Relaxed structures: Ag3Sn with Pt on 4 of 18 Ag sites and Sb on 1 of 6 Sn sites

The cell and atoms relaxed within their starting symmetry. The learned potential PET-MAD chose the sites of any additives.

The crystal (Ag14Pt4SbSn5), relaxed in r2SCAN:
24
Lattice="7.0404 0.2435 -0.2412 3.4685 7.3744 0.4714 0.323 2.4182 8.8341" pbc="T T T"
Ag 2.504 3.382 0.933
Pt 0.744 0.72 1.292
Sn 6.576 3.432 1.256
Pt 4.628 1.482 1.572
Sn 9.312 6.378 1.839
Ag 6.35 6.184 2.41
Ag 4.238 3.981 3.168
Sn 2.497 1.585 3.307
Pt 8.312 4.292 3.339
Ag 6.476 1.998 3.745
Ag 4.273 6.648 4.249
Ag 8.288 7.06 4.44
Sn 6.259 4.633 5.134
Ag 4.327 2.223 5.626
Ag 3.008 4.701 5.761
Ag 1.386 2.423 6.072
Ag 6.184 7.294 6.371
Sb 2.882 7.345 7.068
Ag 7.915 5.168 7.46
Ag 6.271 2.867 7.71
Ag 4.935 5.327 7.891
Sn 3.19 3.039 8.406
Pt 7.862 7.941 8.598
Ag 4.951 8 9.018
